Relaxed point defects in Zr6O11 (Pmm2)

Each is one defect in a periodic cell, named by the atoms that it adds and removes. Nearby atoms may have rearranged, and its site needn't be the most stable one. Unless it was free, the lattice is the bulk crystal's, which may come from another functional.

One Zr vacancy (O88Zr47, charge +2), relaxed in r2SCAN:
135
Lattice="7.174 -7.2078 0 -7.174 -7.2078 0 0 0 -15.6119" pbc="T T T"
Zr 0.097 -14.294 -15.571
Zr 3.641 -3.674 -15.557
Zr -3.549 -7.076 -15.469
O 0.343 -12.426 -14.707
O -0.468 -8.963 -14.706
O -3.608 -9.015 -14.586
O 0.06 -5.543 -14.591
O 0.178 -1.811 -14.606
O 3.979 -8.937 -14.52
O 3.673 -5.61 -14.478
O -3.588 -5.171 -14.493
O 1.784 -10.406 -14.151
O 1.808 -7.443 -14.194
O 1.893 -3.725 -13.972
O -1.486 -3.625 -13.982
O -1.974 -10.878 -13.815
O -5.271 -7.11 -13.848
O -2.07 -7.124 -13.79
O 6.092 -7.05 -13.784
Zr 1.785 -12.252 -13.151
Zr -5.3 -9.036 -13.205
Zr 1.729 -5.669 -13.167
Zr -1.489 -1.749 -13.129
Zr -1.744 -8.97 -12.998
Zr 5.245 -5.407 -12.866
Zr -1.86 -5.308 -12.914
Zr 2.22 -8.908 -12.633
O 4.295 -7.62 -12.151
O 0.166 -8.747 -12.076
O 0.032 -12.207 -12.028
O 0.04 -5.429 -11.93
O 0.236 -2.232 -11.937
O -3.751 -9.065 -11.801
O -3.801 -5.689 -11.779
O 3.319 -5.124 -11.798
O 2.873 -9.09 -10.554
Zr -0.001 -7.269 -10.47
Zr 3.402 -7.06 -10.409
Zr -3.681 -3.858 -10.435
Zr -0.119 -11.074 -10.26
Zr -3.432 -10.795 -10.293
Zr -3.383 -7.262 -10.254
Zr -0.233 -3.519 -10.274
O 0.061 -9.132 -9.453
O -0.146 -5.343 -9.313
O -0.148 -12.754 -9.199
O -3.52 -9.059 -9.234
O -3.394 -5.52 -9.248
O 3.573 -5.351 -9.249
O 1.769 -3.61 -9.17
O -2.016 -3.422 -9.203
O 1.794 -11.014 -9.076
O -0.057 -1.881 -9.11
O 1.742 -7.195 -8.979
O -1.815 -10.872 -8.914
O 4.889 -7.448 -8.92
O -1.705 -7.319 -8.93
O -5.214 -7.242 -8.922
Zr 1.625 -9.073 -7.926
Zr 5.318 -5.677 -7.909
Zr 1.769 -5.369 -7.853
Zr 1.7 -1.789 -7.942
Zr 1.618 -12.744 -7.826
Zr -1.82 -5.504 -7.767
Zr -1.693 -1.85 -7.772
Zr -1.899 -9.076 -7.736
O 3.515 -9.384 -7.229
O -0.064 -8.957 -6.816
O 0.038 -5.562 -6.782
O -3.667 -5.395 -6.769
O -0.154 -12.7 -6.689
O -3.681 -8.986 -6.714
O 3.558 -5.432 -6.719
O 0.039 -1.793 -6.614
O 1.632 -10.858 -6.393
O 1.847 -7.356 -6.366
O -1.741 -3.685 -6.381
O 1.748 -3.666 -6.384
O 5.296 -7.349 -6.324
O -1.854 -7.169 -6.316
O -5.45 -7.15 -6.265
O -1.856 -10.722 -6.247
Zr 3.483 -10.836 -5.411
Zr 0.035 -7.195 -5.28
Zr -0.077 -10.859 -5.205
Zr -3.652 -7.189 -5.225
Zr 7.113 -7.214 -5.193
Zr 3.53 -7.092 -5.184
Zr -0.014 -3.551 -5.171
Zr 3.514 -3.564 -5.245
O 3.463 -9.02 -4.412
O -3.562 -8.996 -4.153
O 0.04 -9.012 -4.236
O -3.566 -5.382 -4.187
O -0.001 -5.39 -4.202
O -0.033 -12.636 -4.141
O 3.559 -5.334 -4.125
O -0.038 -1.773 -4.096
O 1.788 -10.853 -3.767
O -1.773 -7.197 -3.663
O 1.789 -7.158 -3.745
O -1.786 -3.565 -3.679
O 1.761 -3.557 -3.686
O -1.747 -10.813 -3.598
O -5.346 -7.214 -3.629
O 5.303 -7.21 -3.63
Zr 1.805 -9.022 -2.787
Zr -1.813 -5.378 -2.666
Zr -1.744 -12.608 -2.557
Zr -1.809 -8.984 -2.642
Zr -5.319 -5.387 -2.642
Zr 1.792 -5.367 -2.622
Zr -1.675 -1.804 -2.575
Zr -5.301 -8.998 -2.548
O 0.091 -12.719 -1.599
O -3.52 -9.218 -1.56
O 0.021 -9.021 -1.64
O 3.589 -8.951 -1.639
O -0.037 -5.375 -1.589
O 3.595 -5.485 -1.531
O -3.565 -5.364 -1.519
O 0.075 -1.847 -1.537
O 1.845 -10.751 -1.167
O 1.76 -7.2 -1.182
O -5.251 -7.293 -0.961
O -1.837 -7.216 -0.997
O 1.837 -3.712 -1.005
O -1.782 -3.53 -1.024
O -1.734 -10.994 -0.93
O 5.445 -7.23 -0.923
Zr 0.101 -10.673 -0.061
Zr 3.579 -10.668 -0.057
Zr 0.023 -7.262 -0.105
Zr 3.522 -7.242 -0.131
Zr 0.02 -3.67 -0.005

One Zr vacancy (O88Zr47, charge +4), relaxed in r2SCAN:
135
Lattice="7.174 -7.2078 0 -7.174 -7.2078 0 0 0 -15.6119" pbc="T T T"
O -3.633 -9.013 -14.595
O -0.051 -8.939 -14.62
O -3.65 -5.356 -14.602
O -0.083 -5.4 -14.603
O -0.158 -12.696 -14.488
O 3.737 -8.833 -14.51
O 3.76 -5.502 -14.534
O -0.178 -1.66 -14.474
O 1.77 -7.153 -14.265
O 1.766 -10.722 -14.073
O 1.737 -3.616 -14.137
O -1.796 -10.716 -13.985
O -5.413 -7.186 -14.011
O -1.914 -7.169 -14.003
O -1.863 -3.62 -13.961
Zr 1.762 -12.531 -13.216
Zr 1.801 -8.84 -13.15
Zr 1.774 -1.832 -13.214
Zr 1.759 -5.467 -13.149
Zr -1.818 -8.923 -13.019
Zr -1.819 -5.407 -13.007
Zr -1.805 -12.394 -12.856
Zr -1.77 -1.951 -12.829
O 4.992 -7.167 -12.062
O 3.341 -4.667 -12.072
O 0.207 -12.064 -11.958
O 3.378 -9.509 -11.951
O 0.066 -8.802 -12.015
O 0.065 -5.466 -11.977
O 0.223 -2.328 -11.954
O -3.8 -8.84 -11.886
O -3.803 -5.404 -11.885
Zr 3.635 -7.291 -10.363
Zr 0.04 -7.237 -10.442
Zr -3.467 -10.807 -10.313
Zr -3.396 -7.245 -10.266
Zr -3.463 -3.667 -10.317
Zr -0.118 -10.971 -10.199
Zr -0.122 -3.519 -10.229
O 3.599 -5.453 -9.51
O 0.048 -9.074 -9.396
O 3.562 -9.054 -9.388
O 0.013 -5.394 -9.376
O -3.442 -9.018 -9.311
O -3.421 -5.456 -9.32
O 1.853 -10.909 -9.161
O 1.864 -3.594 -9.163
O -0.03 -12.623 -9.148
O -0.011 -1.882 -9.138
O -1.829 -10.867 -8.964
O -5.177 -7.234 -8.966
O -1.699 -7.249 -8.986
O 1.816 -7.232 -9.049
O -1.829 -3.604 -8.985
O 5.19 -7.254 -8.859
Zr 1.821 -9.052 -7.886
Zr -5.437 -5.509 -7.895
Zr 1.807 -5.416 -7.918
Zr 1.729 -1.756 -7.888
Zr -1.798 -9.033 -7.784
Zr 5.463 -5.534 -7.811
Zr -1.788 -5.449 -7.789
Zr -1.712 -1.753 -7.804
O 3.589 -5.365 -6.865
O -3.587 -9.055 -6.778
O 3.609 -9.1 -6.806
O 0.031 -8.975 -6.82
O 0.053 -5.511 -6.822
O -3.595 -5.408 -6.784
O 0.027 -12.693 -6.659
O 0.014 -1.768 -6.648
O 1.773 -10.815 -6.412
O 1.854 -7.257 -6.416
O -1.803 -7.225 -6.361
O 1.765 -3.631 -6.42
O -1.748 -10.805 -6.331
O -5.375 -7.242 -6.341
O 5.385 -7.22 -6.269
O -1.737 -3.684 -6.339
Zr 0.026 -10.858 -5.255
Zr -3.595 -7.228 -5.272
Zr 0.05 -7.231 -5.318
Zr 3.571 -7.237 -5.259
Zr -3.584 -3.62 -5.311
Zr 3.58 -3.627 -5.317
Zr -7.147 -7.221 -5.172
Zr 0.033 -3.589 -5.248
O -3.592 -9.023 -4.203
O 0.019 -9.04 -4.225
O 3.612 -9.02 -4.204
O -3.576 -5.431 -4.205
O 0.017 -5.422 -4.228
O 3.586 -5.435 -4.236
O 0.003 -12.602 -4.116
O 0.005 -1.839 -4.111
O 1.781 -7.229 -3.782
O -1.815 -10.835 -3.69
O 1.834 -10.829 -3.732
O -5.385 -7.216 -3.689
O -1.77 -7.23 -3.729
O -1.801 -3.614 -3.688
O 1.818 -3.614 -3.748
O 5.423 -7.218 -3.594
Zr -5.339 -9.044 -2.657
Zr -1.805 -9.029 -2.71
Zr 1.76 -9.03 -2.708
Zr -5.334 -5.4 -2.656
Zr -1.809 -5.434 -2.712
Zr 1.758 -5.421 -2.734
Zr -1.764 -12.605 -2.624
Zr -1.781 -1.842 -2.637
O -3.542 -9.06 -1.58
O -0.032 -9.093 -1.606
O 3.548 -8.946 -1.577
O -3.547 -5.365 -1.582
O 3.541 -5.432 -1.601
O -0.031 -5.303 -1.604
O 0.055 -12.632 -1.534
O 0.037 -1.762 -1.528
O 1.694 -7.192 -1.222
O -5.301 -7.21 -1.08
O -1.793 -7.196 -1.099
O 1.798 -3.581 -1.083
O -1.795 -10.916 -1.032
O 1.805 -10.791 -1.047
O -1.809 -3.475 -1.019
O 5.387 -7.168 -0.891
Zr 3.483 -7.171 -0.188
Zr -7.088 -7.184 -0.12
Zr -0.019 -7.17 -0.108
Zr -0.004 -3.567 -0.065
Zr -0.015 -10.781 -0.039
Zr 3.599 -10.699 -0.006
Zr -3.537 -7.174 -0.047
Zr 3.599 -3.64 -0.038

One Zr vacancy (O88Zr47, charge -2), loosely relaxed in r2SCAN:
135
Lattice="7.174 -7.2078 0 -7.174 -7.2078 0 0 0 -15.6119" pbc="T T T"
Zr 3.588 -10.803 -15.523
Zr 0 -14.39 -15.367
O 0.383 -8.937 -14.758
O -0.357 -5.455 -14.749
O 0.05 -12.474 -14.575
O -3.798 -9.043 -14.563
O 3.723 -8.916 -14.602
O -3.715 -5.486 -14.602
O 3.798 -5.34 -14.558
O -0.053 -1.904 -14.585
O -1.601 -10.561 -14.16
O 1.602 -3.816 -14.159
O -1.903 -7.352 -14.08
O 1.931 -7.044 -14.056
O 1.977 -10.722 -13.95
O -1.965 -3.671 -13.957
O -5.685 -7.231 -13.63
O 5.664 -7.151 -13.634
Zr -1.749 -12.322 -13.065
Zr 1.742 -2.049 -13.075
Zr 1.767 -12.487 -13.03
Zr 1.763 -8.861 -13.038
Zr -1.755 -5.528 -13.043
Zr -1.761 -1.897 -13.039
Zr -2.095 -9.021 -12.837
Zr 2.083 -5.356 -12.838
O -0.089 -8.742 -12.158
O 0.084 -5.608 -12.133
O 0.004 -12.228 -11.965
O -0.002 -2.193 -11.971
O 3.698 -8.845 -11.908
O -3.875 -8.464 -11.877
O -3.68 -5.525 -11.907
O 3.867 -5.874 -11.834
Zr 0 -7.221 -10.533
Zr -3.573 -3.622 -10.509
Zr 3.591 -3.645 -10.463
Zr 0.015 -10.969 -10.312
Zr 3.388 -7.271 -10.285
Zr -3.4 -7.167 -10.282
Zr -0.009 -3.493 -10.334
O -0.013 -9.033 -9.466
O -3.499 -9.077 -9.409
O 3.47 -9.12 -9.384
O -0.008 -5.406 -9.45
O 3.519 -5.382 -9.367
O -3.495 -5.319 -9.377
O -0.009 -12.662 -9.226
O 0.013 -1.805 -9.231
O -1.784 -10.875 -8.926
O 1.742 -10.873 -8.891
O 5.124 -7.253 -8.887
O -5.116 -7.203 -8.882
O -1.799 -7.212 -8.92
O 1.785 -7.223 -8.923
O -1.771 -3.569 -8.913
O 1.798 -3.583 -8.929
Zr 1.711 -12.676 -7.874
Zr -1.816 -9.073 -7.889
Zr 1.802 -9.075 -7.871
Zr 5.435 -5.496 -7.918
Zr -1.797 -5.364 -7.875
Zr 1.816 -5.371 -7.876
Zr -1.708 -1.775 -7.883
Zr 1.733 -1.757 -7.923
O -3.603 -9.025 -6.811
O -0.008 -9.005 -6.847
O 3.596 -9.039 -6.806
O -3.594 -5.398 -6.803
O 0.005 -5.433 -6.84
O 3.6 -5.416 -6.792
O -0.017 -12.643 -6.694
O 0.018 -1.787 -6.702
O -1.79 -10.783 -6.307
O 1.774 -10.797 -6.285
O -5.395 -7.202 -6.251
O -1.803 -7.215 -6.324
O 1.801 -7.225 -6.318
O 5.395 -7.229 -6.252
O -1.772 -3.634 -6.296
O 1.786 -3.649 -6.309
Zr -0.019 -10.837 -5.25
Zr -3.568 -7.207 -5.279
Zr -0.004 -7.216 -5.309
Zr 3.569 -7.217 -5.275
Zr -3.586 -3.61 -5.292
Zr 3.587 -3.611 -5.286
Zr 0.015 -3.592 -5.248
Zr 0 -0.002 -5.189
O -0.024 -9.016 -4.251
O 0.016 -5.414 -4.25
O -3.566 -9.01 -4.214
O 3.589 -9.022 -4.206
O -3.586 -5.405 -4.209
O 3.562 -5.419 -4.205
O -0.002 -1.812 -4.15
O 0.002 -12.612 -4.14
O -1.805 -10.839 -3.687
O 1.798 -10.819 -3.664
O -1.791 -7.201 -3.715
O 1.789 -7.227 -3.706
O -1.795 -3.606 -3.671
O 1.8 -3.589 -3.689
O -5.395 -7.21 -3.579
O 5.395 -7.212 -3.579
Zr -1.812 -9.012 -2.701
Zr 1.824 -9.016 -2.665
Zr -1.816 -5.412 -2.671
Zr 1.816 -5.416 -2.694
Zr -1.755 -12.609 -2.59
Zr 1.789 -12.592 -2.597
Zr -1.791 -1.834 -2.601
Zr 1.757 -1.818 -2.599
O 0.004 -9.062 -1.674
O -0.001 -5.343 -1.672
O 0.02 -12.527 -1.56
O -3.588 -8.979 -1.591
O 3.583 -8.882 -1.589
O -3.582 -5.532 -1.596
O 3.591 -5.424 -1.584
O -0.019 -1.896 -1.575
O -1.822 -10.788 -1.092
O -1.759 -7.259 -1.122
O 1.765 -7.139 -1.105
O 1.828 -3.613 -1.091
O 1.872 -10.802 -1.046
O -1.872 -3.609 -1.049
O -5.431 -7.255 -0.855
O 5.431 -7.147 -0.857
Zr -0.005 -10.718 -0.083
Zr -3.522 -7.234 -0.053
Zr -0.005 -7.196 -0.062
Zr 0.007 -3.67 -0.086
Zr -3.584 -10.797 -0.025
Zr 3.528 -7.158 -0.038

One Zr vacancy (O88Zr47, charge -4), loosely relaxed in r2SCAN:
135
Lattice="7.174 -7.2078 0 -7.174 -7.2078 0 0 0 -15.6119" pbc="T T T"
Zr 0.001 -10.95 -15.59
Zr -3.584 -10.809 -15.605
Zr 0.003 -7.209 -15.601
Zr -3.583 -3.606 -15.606
Zr 0.001 -3.464 -15.588
O 0.008 -9.127 -14.614
O -3.466 -8.954 -14.643
O 3.481 -8.959 -14.642
O -3.465 -5.461 -14.643
O 3.477 -5.457 -14.643
O 0.009 -5.29 -14.614
O 0.004 -12.512 -14.368
O 0.005 -1.901 -14.369
O -1.954 -10.859 -13.965
O 1.967 -10.861 -13.964
O -1.95 -3.557 -13.966
O 1.965 -3.554 -13.964
O -5.145 -7.207 -13.918
O -1.527 -7.208 -13.903
O 1.549 -7.208 -13.908
O 5.153 -7.206 -13.916
Zr -1.802 -9.032 -13.076
Zr 1.809 -9.033 -13.077
Zr -1.801 -5.384 -13.076
Zr 1.809 -5.382 -13.077
Zr -1.724 -12.654 -13.032
Zr 1.732 -12.657 -13.032
Zr -1.726 -1.76 -13.034
Zr 1.731 -1.758 -13.033
O -3.58 -9.052 -11.98
O 3.588 -9.054 -11.98
O 0.005 -9.05 -11.967
O -3.58 -5.361 -11.98
O 0.005 -5.365 -11.967
O 3.587 -5.359 -11.98
O 0.004 -12.734 -11.86
O 0.003 -1.681 -11.86
Zr -3.582 -10.813 -10.467
Zr 0.005 -10.78 -10.465
Zr -3.583 -7.208 -10.498
Zr 0.006 -7.208 -10.472
Zr 3.596 -7.209 -10.497
Zr -3.582 -3.604 -10.467
Zr 0.005 -3.635 -10.465
Zr -7.17 -7.208 -10.392
O 0 -12.549 -9.36
O -3.617 -8.981 -9.425
O -0.001 -9.006 -9.413
O 3.617 -8.981 -9.425
O -3.618 -5.435 -9.425
O -0.001 -5.409 -9.413
O 3.617 -5.435 -9.425
O 0 -1.866 -9.361
O -1.845 -10.789 -8.881
O 1.841 -10.788 -8.883
O -5.455 -7.208 -8.899
O -1.783 -7.208 -8.877
O 1.775 -7.208 -8.877
O 5.452 -7.208 -8.902
O -1.846 -3.627 -8.882
O 1.842 -3.627 -8.884
Zr -1.791 -12.609 -7.87
Zr 1.793 -12.608 -7.869
Zr -1.795 -9.004 -7.851
Zr 1.794 -9.004 -7.85
Zr -1.795 -5.411 -7.851
Zr 1.794 -5.411 -7.851
Zr -1.792 -1.806 -7.87
Zr 1.792 -1.807 -7.87
O 0.001 -12.644 -6.807
O -3.576 -9.018 -6.816
O -0.001 -9.033 -6.81
O 3.576 -9.017 -6.817
O -3.576 -5.397 -6.817
O 0 -5.383 -6.811
O 3.576 -5.399 -6.817
O 0.001 -1.771 -6.807
O -1.791 -10.835 -6.261
O 1.791 -10.833 -6.261
O -5.354 -7.208 -6.341
O -1.777 -7.207 -6.257
O 1.777 -7.208 -6.257
O 5.355 -7.208 -6.342
O -1.79 -3.581 -6.261
O 1.791 -3.582 -6.262
Zr 0 0 -5.296
Zr 0 -10.806 -5.212
Zr -3.591 -7.208 -5.247
Zr 0 -7.208 -5.171
Zr 3.592 -7.208 -5.248
Zr -3.586 -3.604 -5.193
Zr 0.001 -3.61 -5.212
Zr 3.588 -3.604 -5.193
O 0.001 -12.615 -4.231
O -3.589 -8.989 -4.214
O 0 -9.019 -4.201
O 3.592 -8.988 -4.214
O -3.591 -5.427 -4.214
O -0.002 -5.396 -4.202
O 3.592 -5.427 -4.214
O 0.001 -1.801 -4.231
O -5.428 -7.208 -3.792
O 5.43 -7.208 -3.793
O -1.813 -10.805 -3.639
O 1.814 -10.803 -3.639
O -1.793 -7.208 -3.62
O 1.794 -7.208 -3.621
O -1.814 -3.611 -3.639
O 1.814 -3.612 -3.639
Zr -1.808 -9.022 -2.561
Zr 1.812 -9.021 -2.562
Zr -5.428 -8.941 -2.621
Zr 5.428 -8.94 -2.621
Zr -5.426 -5.474 -2.621
Zr 5.428 -5.477 -2.622
Zr -1.806 -5.395 -2.561
Zr 1.813 -5.394 -2.562
O 0 -12.39 -1.662
O 0 -2.026 -1.662
O -3.642 -9.128 -1.612
O 3.644 -9.135 -1.611
O 0.004 -8.813 -1.624
O 0.004 -5.606 -1.624
O -3.641 -5.29 -1.612
O 3.644 -5.282 -1.611
O -5.336 -7.208 -1.276
O 5.335 -7.208 -1.276
O -1.761 -10.687 -0.977
O 1.766 -10.696 -0.977
O -1.893 -7.209 -0.966
O 1.901 -7.21 -0.968
O -1.76 -3.73 -0.978
O 1.765 -3.724 -0.976
Zr -3.759 -7.207 -0.072
Zr 3.763 -7.208 -0.068

One Zr vacancy (O88Zr47, charge +1, atomic moments summing to 0.6 μB), loosely relaxed in r2SCAN:
135
Lattice="7.174 -7.2078 0 -7.174 -7.2078 0 0 0 -15.6119" pbc="T T T"
Zr -7.054 -7.101 -15.559
Zr 3.661 -3.708 -15.523
Zr -3.524 -7.081 -15.43
O 0.421 -12.446 -14.734
O -0.487 -9.006 -14.706
O -3.596 -9.036 -14.575
O 4.01 -8.946 -14.557
O 0.058 -5.565 -14.613
O 0.178 -1.821 -14.607
O 3.641 -5.646 -14.462
O -3.564 -5.171 -14.492
O 1.809 -10.405 -14.174
O 1.794 -7.483 -14.216
O 1.876 -3.741 -13.98
O -1.466 -3.637 -13.973
O -5.245 -7.122 -13.816
O -2.052 -7.14 -13.782
O 6.128 -7.049 -13.759
O -2.026 -10.912 -13.747
Zr 1.806 -12.255 -13.152
Zr -5.302 -9.054 -13.199
Zr 1.716 -5.695 -13.186
Zr -1.492 -1.751 -13.135
Zr -1.76 -9.011 -12.968
Zr -1.865 -5.318 -12.907
Zr 5.223 -5.451 -12.781
Zr 2.206 -8.918 -12.623
O 4.253 -7.631 -12.19
O 0.178 -8.755 -12.097
O 0.06 -12.176 -12.05
O 0.029 -5.446 -11.946
O 0.227 -2.245 -11.945
O -3.78 -9.048 -11.785
O -3.799 -5.7 -11.788
O 3.219 -5.124 -11.785
O 2.882 -9.104 -10.545
Zr -0.01 -7.28 -10.473
Zr 3.395 -7.034 -10.428
Zr -3.686 -3.878 -10.444
Zr -0.201 -11.116 -10.279
Zr -3.403 -10.845 -10.301
Zr -3.388 -7.298 -10.26
Zr -0.224 -3.562 -10.292
O -0.003 -9.154 -9.491
O -3.505 -5.549 -9.26
O -0.081 -5.375 -9.336
O 1.756 -3.569 -9.296
O -0.099 -12.804 -9.171
O -3.476 -9.086 -9.211
O 3.47 -5.368 -9.171
O 1.762 -11.014 -9.098
O -2.005 -3.547 -9.135
O -0.123 -1.912 -9.137
O 4.854 -7.493 -8.953
O 1.728 -7.252 -8.985
O -5.229 -7.293 -8.886
O -1.726 -7.275 -8.93
O -1.822 -10.916 -8.838
Zr 1.611 -9.142 -8.037
Zr 5.313 -5.717 -7.999
Zr 1.706 -1.88 -8.046
Zr 1.593 -12.752 -7.82
Zr -1.85 -5.455 -7.83
Zr 1.781 -5.469 -7.777
Zr -1.691 -1.865 -7.765
Zr -1.913 -9.034 -7.692
O 3.483 -9.376 -7.269
O -0.002 -8.852 -6.873
O -0.05 -5.525 -6.805
O -3.629 -5.353 -6.783
O -0.261 -12.624 -6.672
O -3.783 -8.935 -6.705
O 3.667 -5.347 -6.667
O 0.1 -1.754 -6.639
O 1.609 -10.877 -6.421
O 1.865 -7.131 -6.364
O 1.73 -3.716 -6.422
O -1.752 -3.595 -6.357
O 5.28 -7.396 -6.343
O -1.878 -7.213 -6.314
O -5.475 -6.955 -6.171
O -1.853 -10.495 -6.129
Zr 3.455 -10.795 -5.449
Zr 0.006 -7.149 -5.307
Zr 3.475 -3.534 -5.271
Zr -0.074 -10.866 -5.178
Zr -3.661 -7.163 -5.214
Zr 7.072 -7.19 -5.223
Zr 3.552 -7.019 -5.156
Zr -0.023 -3.503 -5.172
O 3.418 -8.979 -4.46
O 0.038 -8.956 -4.255
O -3.57 -5.324 -4.195
O 0.019 -5.344 -4.217
O 0.009 -12.649 -4.126
O -3.507 -8.983 -4.14
O 3.575 -5.265 -4.089
O -0.049 -1.721 -4.105
O 1.765 -10.815 -3.791
O -1.765 -7.131 -3.683
O 1.808 -7.118 -3.743
O -1.771 -3.523 -3.67
O 1.759 -3.514 -3.706
O -5.254 -7.218 -3.563
O 5.28 -7.183 -3.637
O -1.632 -10.811 -3.504
Zr 1.808 -8.978 -2.805
Zr -1.783 -8.925 -2.682
Zr -5.3 -5.351 -2.678
Zr -1.814 -5.322 -2.671
Zr 1.795 -5.332 -2.623
Zr -1.644 -1.767 -2.557
Zr -1.719 -12.601 -2.512
Zr -5.238 -8.994 -2.508
O 3.593 -8.948 -1.668
O 0.144 -12.803 -1.61
O -3.45 -9.345 -1.573
O 0.021 -9.05 -1.639
O -0.045 -5.376 -1.6
O 3.593 -5.517 -1.525
O -3.558 -5.378 -1.514
O 0.102 -1.868 -1.541
O 1.861 -10.76 -1.197
O 1.742 -7.218 -1.193
O -1.843 -7.261 -1.007
O 1.846 -3.737 -1.001
O -1.777 -3.527 -1.027
O -5.204 -7.404 -0.896
O 5.458 -7.256 -0.917
O -1.695 -11.158 -0.818
Zr 0.136 -10.686 -0.058
Zr 3.581 -10.672 -0.071
Zr 0.014 -7.301 -0.099
Zr 3.511 -7.25 -0.139
Zr 0.03 -3.681 -0.002

One Zr vacancy (O88Zr47, charge +3, atomic moments summing to 0.6 μB), relaxed in r2SCAN:
135
Lattice="7.174 -7.2078 0 -7.174 -7.2078 0 0 0 -15.6119" pbc="T T T"
Zr 3.601 -10.684 -15.602
O -3.631 -9.003 -14.607
O -0.043 -8.926 -14.63
O -0.086 -5.376 -14.602
O -3.655 -5.341 -14.595
O -0.165 -12.694 -14.494
O 3.691 -8.831 -14.514
O 3.766 -5.495 -14.544
O -0.143 -1.669 -14.482
O 1.761 -7.131 -14.268
O 1.756 -3.613 -14.155
O 1.746 -10.72 -14.069
O -1.793 -10.699 -13.998
O -5.413 -7.179 -14.017
O -1.912 -7.16 -13.998
O -1.875 -3.596 -13.934
Zr 1.75 -12.529 -13.21
Zr 1.786 -8.827 -13.16
Zr 1.79 -1.832 -13.225
Zr 1.762 -5.453 -13.142
Zr -1.824 -8.906 -13.017
Zr -1.831 -5.38 -12.975
Zr -1.814 -12.376 -12.857
Zr -1.765 -1.947 -12.756
O 4.976 -7.133 -12.091
O 3.338 -4.619 -12.095
O 0.192 -12.059 -11.963
O 0.057 -8.794 -12.02
O 0.088 -5.479 -11.98
O 0.259 -2.357 -11.963
O 3.341 -9.497 -11.937
O -3.789 -8.816 -11.902
O -3.85 -5.449 -11.876
Zr 3.661 -7.347 -10.371
Zr 0.048 -7.223 -10.443
Zr -3.405 -3.661 -10.355
Zr -3.468 -10.815 -10.313
Zr -3.389 -7.221 -10.272
Zr -0.166 -3.52 -10.264
Zr -0.115 -10.972 -10.198
O 3.61 -5.476 -9.545
O 0.036 -9.071 -9.401
O 0.022 -5.393 -9.372
O 3.525 -9.075 -9.342
O -3.43 -9.013 -9.331
O -3.448 -5.451 -9.294
O -0.038 -12.637 -9.162
O 1.834 -10.915 -9.157
O 1.88 -3.601 -9.155
O -0.006 -1.899 -9.124
O -1.828 -10.874 -8.957
O -5.182 -7.243 -8.967
O -1.699 -7.239 -8.979
O 1.814 -7.239 -9.044
O 5.189 -7.273 -8.85
O -1.831 -3.62 -8.941
Zr 1.833 -9.068 -7.895
Zr -5.421 -5.504 -7.927
Zr 1.803 -5.418 -7.944
Zr 1.723 -1.769 -7.901
Zr -1.795 -9.033 -7.796
Zr -1.792 -5.451 -7.786
Zr 5.467 -5.542 -7.816
Zr -1.71 -1.772 -7.805
O 3.589 -5.36 -6.883
O -3.584 -9.064 -6.789
O 3.616 -9.1 -6.781
O 0.028 -8.979 -6.823
O 0.055 -5.52 -6.823
O -3.598 -5.417 -6.768
O 0.036 -12.69 -6.67
O 0.01 -1.774 -6.643
O 1.78 -10.812 -6.407
O 1.858 -7.263 -6.41
O -1.803 -7.234 -6.354
O 1.762 -3.633 -6.417
O -1.746 -10.811 -6.33
O -5.375 -7.254 -6.337
O 5.388 -7.213 -6.262
O -1.738 -3.695 -6.316
Zr 0.029 -10.861 -5.266
Zr -3.598 -7.23 -5.278
Zr 0.055 -7.237 -5.327
Zr 3.572 -7.247 -5.261
Zr -3.585 -3.622 -5.303
Zr 3.58 -3.632 -5.332
Zr -7.141 -7.222 -5.18
Zr 0.037 -3.591 -5.246
O -3.595 -9.028 -4.211
O 0.023 -9.045 -4.229
O 3.614 -9.022 -4.192
O -3.575 -5.438 -4.196
O 0.016 -5.426 -4.229
O 3.586 -5.438 -4.245
O 0.005 -12.604 -4.122
O 0.005 -1.841 -4.111
O 1.781 -7.233 -3.778
O -1.814 -10.839 -3.694
O 1.837 -10.833 -3.727
O -5.384 -7.217 -3.686
O -1.769 -7.236 -3.726
O -1.801 -3.616 -3.672
O 1.817 -3.617 -3.749
O 5.423 -7.219 -3.586
Zr -5.335 -9.048 -2.661
Zr -1.803 -9.035 -2.714
Zr 1.759 -9.033 -2.704
Zr -5.329 -5.403 -2.651
Zr -1.807 -5.442 -2.712
Zr 1.755 -5.423 -2.734
Zr -1.762 -12.604 -2.627
Zr -1.781 -1.841 -2.629
O -3.54 -9.068 -1.59
O -0.034 -9.095 -1.612
O 3.546 -8.944 -1.575
O -3.542 -5.361 -1.578
O 3.542 -5.433 -1.609
O -0.033 -5.308 -1.606
O 0.056 -12.637 -1.539
O 0.042 -1.753 -1.532
O 1.691 -7.191 -1.218
O -5.293 -7.206 -1.078
O -1.796 -7.195 -1.096
O 1.796 -3.583 -1.091
O -1.792 -10.921 -1.038
O 1.806 -10.789 -1.043
O -1.807 -3.461 -1.001
O 5.387 -7.175 -0.879
Zr 3.479 -7.169 -0.182
Zr -7.082 -7.186 -0.115
Zr -0.023 -7.144 -0.1
Zr 0 -3.548 -0.05
Zr -0.015 -10.776 -0.035
Zr -3.532 -7.154 -0.035
Zr 3.601 -3.637 -0.045
